Relaxed surfaces of Ca2HfY2Si3O13 (P21/m)

Miller indices refer to the conventional cell with roughly a = 9.3 Å, b = 6.7 Å, c = 9.3 Å, beta = 119.9°. A slab's termination, or an adsorbate's site, needn't be the most stable one. Unless it was free, the lattice is the bulk crystal's, which may come from another functional.

A (010) slab (8 Ca, 4 Hf, 52 O, 12 Si and 8 Y atoms), relaxed in r2SCAN:
84
Lattice="9.1594 0 0 4.5423 8.0522 0 0 0 28.8421" pbc="T T F"
O 6.237 1.278 7.979
Ca 4.298 2.755 7.963
O 4.704 5.27 8.108
O 1.96 2.026 8.257
O 7.231 6.001 8.954
O 10.552 6.771 9.011
Si 5.646 0.308 9.137
Si 5.921 5.111 9.211
O 13.339 8.042 9.233
O 4.088 0.729 9.295
Y 7.886 2.065 9.377
O 9.406 3.767 9.416
Y 1.938 0.053 9.513
Si 10.841 3.047 9.49
O 6.099 3.53 9.502
Hf 12.518 6.214 9.471
O 2.973 4.032 9.607
O 6.337 0.831 10.545
O 5.172 5.837 10.504
Ca 8.923 5.716 10.592
O 1.759 2.017 10.801
Ca 4.48 2.547 11.144
O 11.78 6.191 11.429
O 7.249 7.345 11.469
O 8.406 2.382 11.577
O 7.485 4.792 12.456
O 4.077 4.262 12.592
Y 7.023 0.193 12.671
Si 7.521 3.2 12.675
Si 11.877 5.107 12.68
O 0.203 0.191 12.799
Hf 10.207 1.99 12.823
O 6.103 2.459 12.76
O 10.556 4.18 12.79
Y 5.6 6.131 12.751
O 9.504 7.292 12.775
Si 8.004 7.894 12.809
O 3.29 1.459 12.875
O 12.04 6.158 13.936
O 8.461 2.849 13.979
O 7.199 7.201 14.04
Ca 9.103 5.352 14.337
Ca 4.599 2.7 14.505
O 6.503 0.851 14.802
O 1.662 1.894 14.906
O 5.241 5.203 14.864
Si 5.697 0.158 16.034
Hf 3.494 6.062 16.019
O 10.411 6.593 15.968
O 13.498 7.861 16.043
O 4.197 0.76 16.068
Y 8.102 1.922 16.092
O 3.146 3.872 16.052
O 7.598 5.593 16.082
Si 1.824 2.945 16.162
O 9.625 3.79 16.25
Si 6.181 4.852 16.167
Y 6.679 7.86 16.171
O 6.216 3.26 16.387
O 5.295 5.67 17.265
O 6.453 0.707 17.373
O 1.922 1.862 17.413
Ca 9.222 5.505 17.698
O 11.943 6.035 18.041
O 8.53 2.215 18.338
Ca 4.778 2.336 18.25
O 7.365 7.221 18.297
O 10.729 4.021 19.235
O 7.602 4.522 19.34
Y 11.764 7.999 19.329
Hf 1.184 1.838 19.371
O 4.296 4.285 19.426
Si 2.861 5.005 19.352
Y 5.816 5.987 19.465
O 9.614 7.324 19.547
O 0.363 0.01 19.609
Si 7.78 2.941 19.631
Si 8.056 7.744 19.705
O 3.15 1.281 19.831
O 6.471 2.051 19.888
O 11.742 6.026 20.585
O 8.997 2.782 20.734
Ca 9.404 5.298 20.879
O 7.464 6.774 20.863

A (010) slab (12 Ca, 6 Hf, 78 O, 18 Si and 12 Y atoms), relaxed in r2SCAN with the first 50 atoms held:
126
Lattice="9.1594 0 0 4.5423 8.0522 0 0 0 35.605" pbc="T T F"
O 8.519 2.64 13.953
O 11.923 6.106 14.01
O 7.208 7.263 14.015
Ca 4.579 2.615 14.413
Ca 9.122 5.437 14.429
O 6.494 0.789 14.827
O 1.779 1.946 14.833
O 5.183 5.412 14.889
Si 5.709 0.178 16.112
O 4.211 0.808 16.112
Y 8.109 1.93 16.112
Si 1.809 2.985 16.112
O 6.23 3.283 16.112
O 3.18 3.861 16.112
O 9.643 3.878 16.112
Si 6.136 4.889 16.112
O 7.54 5.655 16.112
Hf 3.456 6.08 16.112
O 10.391 6.611 16.112
Y 6.668 7.94 16.112
O 13.505 7.85 16.112
O 5.183 5.412 17.334
O 6.494 0.789 17.396
O 1.779 1.946 17.391
Ca 4.579 2.615 17.811
Ca 9.122 5.437 17.794
O 11.923 6.106 18.214
O 7.208 7.263 18.208
O 8.519 2.64 18.271
Y 7.033 0.112 19.493
O 0.197 0.202 19.493
O 3.311 1.441 19.493
Hf 10.245 1.972 19.493
O 6.162 2.397 19.493
Si 7.566 3.163 19.493
O 4.059 4.175 19.493
O 10.522 4.192 19.493
O 7.472 4.769 19.493
Si 11.893 5.067 19.493
Y 5.593 6.122 19.493
O 9.491 7.244 19.493
Si 7.993 7.874 19.493
O 8.519 2.64 20.716
O 11.923 6.106 20.772
O 7.208 7.263 20.778
Ca 4.579 2.615 21.176
Ca 9.122 5.437 21.192
O 6.494 0.789 21.59
O 1.779 1.946 21.595
O 5.183 5.412 21.652
Ca 4.417 2.639 7.936
O 6.331 1.138 8.002
O 4.764 5.198 8.102
O 2.118 1.955 8.184
O 7.292 5.92 8.959
O 10.606 6.674 9.109
Si 5.736 0.221 9.202
Si 5.987 5.016 9.187
O 13.45 7.931 9.238
O 9.485 3.69 9.259
O 4.19 0.689 9.362
Y 7.987 1.971 9.373
Si 1.755 2.971 9.403
O 6.193 3.43 9.428
Hf 12.595 6.127 9.506
Y 6.588 8.041 9.456
O 3.034 3.953 9.622
O 5.226 5.632 10.528
O 6.465 0.771 10.578
Ca 8.969 5.54 10.622
O 1.723 1.929 10.705
Ca 4.567 2.585 11.114
O 7.261 7.25 11.435
O 8.47 2.534 11.522
O 11.914 6.158 11.489
Y 7.038 0.133 12.723
O 0.211 0.172 12.739
O 3.323 1.43 12.746
O 6.152 2.406 12.746
Si 7.566 3.163 12.721
O 4.078 4.211 12.697
O 10.538 4.164 12.725
O 7.491 4.766 12.655
Si 11.88 5.068 12.734
Y 5.613 6.119 12.738
O 9.517 7.251 12.739
Si 8.023 7.862 12.74
Hf 10.233 1.968 12.75
Si 5.679 0.19 22.865
O 4.185 0.801 22.866
Y 8.089 1.933 22.867
Si 1.822 2.984 22.871
O 6.211 3.286 22.95
O 9.623 3.841 22.908
O 3.163 3.889 22.88
Si 6.136 4.889 22.884
O 7.55 5.646 22.859
Hf 3.469 6.084 22.855
O 10.379 6.622 22.859
Y 6.664 7.919 22.882
O 13.491 7.881 22.866
O 1.788 1.894 24.116
O 5.231 5.519 24.083
O 6.44 0.803 24.17
Ca 9.135 5.467 24.491
O 11.979 6.123 24.9
Ca 4.733 2.513 24.983
O 7.237 7.281 25.027
O 8.475 2.42 25.077
O 10.667 4.099 25.983
Y 7.113 0.011 26.149
Hf 1.107 1.925 26.099
O 7.509 4.622 26.177
Si 11.947 5.081 26.202
Y 5.715 6.081 26.232
O 9.512 7.363 26.243
O 4.217 4.363 26.346
O 0.252 0.121 26.367
Si 7.714 3.036 26.418
Si 7.966 7.831 26.403
O 3.096 1.378 26.496
O 6.41 2.132 26.646
O 11.584 6.097 27.421
O 8.938 2.854 27.503
O 7.37 6.915 27.603
Ca 9.284 5.413 27.669
